Relaxed structures from a DFT study of SiH3(NMe2) adsorbed on Si(110), with one H on each top Si atom

They can include metastable forms and reference structures, such as a clean host or a free molecule. Learned potentials proposed many of the starting structures, and made any amorphous part.

A slab (C2H33NSi61), relaxed in r2SCAN+rVV10 with the first 24 atoms held:
97
Lattice="11.531 0 0 0 10.8715 0 0 0 31" pbc="T T F"
H 0 0.874 5
H 3.844 0.874 5
H 7.687 0.874 5
H 1.922 3.203 5
H 5.766 3.203 5
H 9.609 3.203 5
H 0 6.309 5
H 3.844 6.309 5
H 7.687 6.309 5
H 1.922 8.639 5
H 5.766 8.639 5
H 9.609 8.639 5
Si 0 0 6.214
Si 3.844 0 6.214
Si 7.687 0 6.214
Si 1.922 4.077 6.214
Si 5.766 4.077 6.214
Si 9.609 4.077 6.214
Si 0 5.436 6.214
Si 3.844 5.436 6.214
Si 7.687 5.436 6.214
Si 1.922 9.513 6.214
Si 5.766 9.513 6.214
Si 9.609 9.513 6.214
Si -0.001 1.358 8.129
Si 3.844 1.359 8.129
Si 7.687 1.358 8.13
Si 1.922 2.716 8.126
Si 5.766 2.717 8.129
Si 9.609 2.717 8.129
Si -0.001 6.797 8.127
Si 3.844 6.797 8.127
Si 7.687 6.795 8.13
Si 1.922 8.154 8.129
Si 5.766 8.155 8.13
Si 9.608 8.155 8.129
Si 1.922 4.078 10.04
Si 5.765 4.077 10.047
Si 9.609 4.077 10.049
Si 0 5.435 10.043
Si 3.844 5.435 10.042
Si 7.687 5.436 10.049
Si 1.922 9.512 10.049
Si 0 0.001 10.05
Si 3.843 0.001 10.05
Si 7.686 0 10.051
Si 5.764 9.512 10.051
Si 9.609 9.513 10.05
Si 0.004 1.364 11.968
Si 3.84 1.365 11.967
Si 7.685 1.361 11.97
Si 1.921 2.731 11.964
Si 5.763 2.722 11.969
Si 9.609 2.718 11.97
Si 0.002 6.791 11.963
Si 3.843 6.785 11.966
Si 7.687 6.794 11.971
Si 1.924 8.15 11.967
Si 5.762 8.15 11.97
Si 9.611 8.151 11.969
Si 1.922 4.082 13.89
Si 5.764 4.085 13.884
Si 9.609 4.086 13.881
Si 0.002 5.426 13.876
Si 3.84 5.428 13.886
Si 7.686 5.428 13.883
Si 1.923 9.52 13.876
Si 5.762 9.521 13.878
Si 9.611 9.522 13.877
Si 0.002 10.865 13.877
Si 3.842 10.867 13.878
Si 7.686 10.862 13.878
H 0.004 0.863 15.094
H 3.84 0.867 15.094
H 7.686 0.861 15.094
H 1.909 3.15 15.054
H 5.771 3.199 15.088
H 9.612 3.212 15.095
H 3.846 6.337 15.071
H 7.688 6.303 15.096
H 11.518 6.323 15.071
H 1.923 8.648 15.092
H 5.759 8.651 15.095
H 9.614 8.651 15.094
H 0.037 4.753 16.994
H 1.223 6.882 17.002
H 3.506 2.841 17.1
H 4.683 4.985 17.211
H 0.918 3.262 17.348
N 2.088 5.006 17.363
H 2.949 6.919 17.377
C 0.831 4.318 17.611
C 2.004 6.433 17.625
Si 3.554 4.179 17.738
H 0.511 4.386 18.661
H 1.764 6.658 18.675
H 3.785 3.976 19.201

A slab (C2H33NSi61), relaxed in r2SCAN+rVV10 with the first 24 atoms held:
97
Lattice="11.531 0 0 0 10.8715 0 0 0 31" pbc="T T F"
H 0 0.874 5
H 3.844 0.874 5
H 7.687 0.874 5
H 1.922 3.203 5
H 5.766 3.203 5
H 9.609 3.203 5
H 0 6.309 5
H 3.844 6.309 5
H 7.687 6.309 5
H 1.922 8.639 5
H 5.766 8.639 5
H 9.609 8.639 5
Si 0 0 6.214
Si 3.844 0 6.214
Si 7.687 0 6.214
Si 1.922 4.077 6.214
Si 5.766 4.077 6.214
Si 9.609 4.077 6.214
Si 0 5.436 6.214
Si 3.844 5.436 6.214
Si 7.687 5.436 6.214
Si 1.922 9.513 6.214
Si 5.766 9.513 6.214
Si 9.609 9.513 6.214
Si 0 1.358 8.13
Si 3.843 1.359 8.129
Si 7.688 1.358 8.129
Si 1.921 2.717 8.128
Si 5.766 2.716 8.126
Si 9.609 2.717 8.129
Si 0 6.795 8.129
Si 3.843 6.797 8.127
Si 7.688 6.796 8.127
Si 1.921 8.155 8.129
Si 5.766 8.155 8.129
Si 9.61 8.155 8.129
Si 3.844 0.001 10.05
Si 1.921 4.077 10.047
Si 5.765 4.078 10.041
Si 9.609 4.077 10.049
Si 0 5.436 10.049
Si 3.843 5.435 10.042
Si 7.687 5.435 10.043
Si 5.765 9.513 10.049
Si 0 0 10.05
Si 7.687 0.001 10.05
Si 1.923 9.512 10.051
Si 9.609 9.513 10.05
Si 0.001 1.361 11.97
Si 3.847 1.365 11.967
Si 7.683 1.364 11.968
Si 1.923 2.722 11.969
Si 5.765 2.731 11.965
Si 9.608 2.718 11.97
Si 0 6.794 11.971
Si 3.844 6.785 11.965
Si 7.685 6.791 11.964
Si 5.763 8.15 11.967
Si 1.925 8.15 11.97
Si 9.607 8.151 11.969
Si 1.922 4.085 13.884
Si 5.764 4.082 13.891
Si 9.608 4.087 13.882
Si 0 5.428 13.883
Si 3.845 5.428 13.886
Si 7.684 5.426 13.876
Si 1.925 9.521 13.878
Si 5.763 9.52 13.876
Si 9.607 9.522 13.878
Si 0.001 10.862 13.878
Si 3.845 10.867 13.878
Si 7.684 10.865 13.877
H 0 0.861 15.094
H 3.846 0.867 15.094
H 7.683 0.863 15.094
H 1.915 3.198 15.087
H 5.776 3.152 15.057
H 9.605 3.213 15.096
H 3.838 6.338 15.069
H 7.698 6.324 15.072
H 11.53 6.302 15.096
H 5.763 8.648 15.092
H 1.927 8.651 15.095
H 9.604 8.651 15.094
H 7.618 4.77 17.005
H 6.424 6.895 16.998
H 4.157 2.846 17.105
H 2.971 4.986 17.205
H 6.741 3.278 17.365
N 5.566 5.017 17.366
H 4.697 6.928 17.37
C 6.824 4.336 17.622
C 5.643 6.446 17.622
Si 4.101 4.186 17.738
H 7.14 4.411 18.673
H 5.88 6.677 18.671
H 3.865 3.986 19.201

A slab (C2H33NSi61), relaxed in r2SCAN+rVV10 with the first 24 atoms held:
97
Lattice="11.531 0 0 0 10.8715 0 0 0 31" pbc="T T F"
H 0 0.874 5
H 3.844 0.874 5
H 7.687 0.874 5
H 1.922 3.203 5
H 5.766 3.203 5
H 9.609 3.203 5
H 0 6.309 5
H 3.844 6.309 5
H 7.687 6.309 5
H 1.922 8.639 5
H 5.766 8.639 5
H 9.609 8.639 5
Si 0 0 6.214
Si 3.844 0 6.214
Si 7.687 0 6.214
Si 1.922 4.077 6.214
Si 5.766 4.077 6.214
Si 9.609 4.077 6.214
Si 0 5.436 6.214
Si 3.844 5.436 6.214
Si 7.687 5.436 6.214
Si 1.922 9.513 6.214
Si 5.766 9.513 6.214
Si 9.609 9.513 6.214
Si 0.001 1.359 8.129
Si 3.843 1.359 8.129
Si 7.687 1.36 8.129
Si 1.922 2.718 8.129
Si 5.765 2.717 8.129
Si 9.61 2.717 8.129
Si 0 6.794 8.13
Si 3.843 6.794 8.13
Si 7.687 6.796 8.125
Si 1.922 8.154 8.13
Si 5.765 8.153 8.127
Si 9.61 8.153 8.127
Si 0 0.003 10.05
Si 3.844 0.003 10.05
Si 7.687 0.002 10.049
Si 0 5.433 10.049
Si 3.844 5.433 10.049
Si 7.687 5.432 10.038
Si 1.922 9.515 10.049
Si 5.765 9.516 10.043
Si 9.61 9.516 10.043
Si 1.922 4.074 10.051
Si 5.766 4.073 10.051
Si 9.609 4.073 10.051
Si 7.687 6.797 11.947
Si 3.846 1.358 11.975
Si 7.687 1.351 11.977
Si 11.529 1.358 11.975
Si 1.922 2.716 11.973
Si 5.769 2.717 11.976
Si 9.606 2.717 11.976
Si -0.001 6.796 11.966
Si 3.845 6.796 11.966
Si 1.922 8.154 11.968
Si 5.766 8.155 11.958
Si 9.609 8.155 11.958
Si 1.922 4.089 13.881
Si 5.771 4.096 13.882
Si 9.603 4.096 13.882
Si -0.001 5.432 13.88
Si 3.845 5.432 13.88
Si 7.687 5.448 13.864
Si 1.922 9.519 13.881
Si 5.766 9.506 13.879
Si 9.609 9.506 13.879
Si 7.687 10.85 13.889
Si 3.848 10.856 13.883
Si 11.527 10.856 13.883
H 7.687 6.367 15.042
H 3.851 0.856 15.098
H 7.687 0.862 15.094
H 11.524 0.856 15.098
H 1.922 3.218 15.096
H 5.779 3.23 15.101
H 9.595 3.23 15.101
H 0 6.307 15.094
H 3.844 6.307 15.094
H 1.922 8.642 15.093
H 5.758 8.605 15.071
H 9.616 8.605 15.071
H 6.467 6.02 17.012
H 8.912 6.023 17.011
H 6.461 9.961 17.237
H 8.91 9.964 17.237
H 5.597 7.502 17.427
H 9.779 7.506 17.429
N 7.688 7.676 17.43
C 6.479 6.903 17.662
C 8.898 6.905 17.662
Si 7.686 9.354 17.814
H 6.393 6.553 18.701
H 8.983 6.554 18.701
H 7.686 9.65 19.28
